Relaxed crystal structures

Na2NiScO4 (P-1), relaxed in r2SCAN+U:
{"group": "P-1", "cell": {"a": 3.109, "b": 5.966, "c": 5.681, "alpha": 91, "beta": 107.52, "gamma": 60.32}, "sites": [["Ni", "1a", 0, 0, 0], ["Sc", "1c", 0, 0.5, 0], ["Na", "2i", -0.002, 0.2395, 0.5039], ["O", "2i", 0.5688, 0.8734, 0.7958], ["O", "2i", 0.5408, 0.3499, 0.7977]]}

Na2NiGaO4 (P-1), relaxed in r2SCAN+U:
{"group": "P-1", "cell": {"a": 3.006, "b": 5.791, "c": 5.593, "alpha": 89.99, "beta": 107.1, "gamma": 60.98}, "sites": [["Ni", "1a", 0, 0, 0], ["Ga", "1c", 0, 0.5, 0], ["Na", "2i", -0.0077, 0.2454, 0.5036], ["O", "2i", 0.5756, 0.8618, 0.8006], ["O", "2i", 0.5392, 0.3581, 0.8038]]}

Na2NiAlO4 (P-1), relaxed in r2SCAN+U:
{"group": "P-1", "cell": {"a": 2.933, "b": 5.675, "c": 5.568, "alpha": 89.69, "beta": 106.58, "gamma": 61.2}, "sites": [["Ni", "1a", 0, 0, 0], ["Al", "1c", 0, 0.5, 0], ["Na", "2i", -0.0041, 0.2452, 0.5085], ["O", "2i", 0.5823, 0.8519, 0.8025], ["O", "2i", 0.5342, 0.3671, 0.8104]]}

Li2NiAlO4 (P-1), relaxed in r2SCAN+U:
{"group": "P-1", "cell": {"a": 2.852, "b": 5.549, "c": 5.073, "alpha": 89.93, "beta": 108.35, "gamma": 61}, "sites": [["Ni", "1a", 0, 0, 0], ["Al", "1c", 0, 0.5, 0], ["Li", "2i", 0.0244, 0.2385, 0.5088], ["O", "2i", 0.5536, 0.8586, 0.7736], ["O", "2i", 0.5122, 0.371, 0.7864]]}

Li2NiAlO4 (C2/c), relaxed in r2SCAN+U:
{"group": "C2/c", "cell": {"a": 8.302, "b": 7.904, "c": 5.804, "beta": 136.91}, "sites": [["Ni", "4a", 0, 0, 0], ["Al", "4c", 0.25, 0.25, 0], ["Li", "4b", 0, 0.5, 0], ["Li", "4d", 0.25, 0.25, 0.5], ["O", "8f", 0.2418, 0.0121, 0.9777], ["O", "8f", 0.0071, 0.2406, 0.9815]]}

Li2NiAlO4 (P-1), relaxed in r2SCAN+U:
{"group": "P-1", "cell": {"a": 4.975, "b": 4.859, "c": 2.851, "alpha": 88.07, "beta": 104.59, "gamma": 80.19}, "sites": [["Li", "2i", 0.0088, 0.2388, 0.2458], ["Ni", "1d", 0.5, 0, 0], ["Al", "1h", 0.5, 0.5, 0.5], ["O", "2i", 0.2735, 0.8585, 0.361], ["O", "2i", 0.2862, 0.3712, 0.9031]]}

Li2NiAlO4 (P2/c), relaxed in r2SCAN+U:
{"group": "P2/c", "cell": {"a": 5.066, "b": 5.544, "c": 4.992, "beta": 111.12}, "sites": [["Ni", "2e", 0, 0.1244, 0.25], ["Al", "2e", 0, 0.6275, 0.25], ["Li", "2f", 0.5, 0.3694, 0.25], ["Li", "2f", 0.5, 0.881, 0.25], ["O", "4g", 0.7742, 0.1271, 0.5255], ["O", "4g", 0.785, 0.621, 0.5095]]}
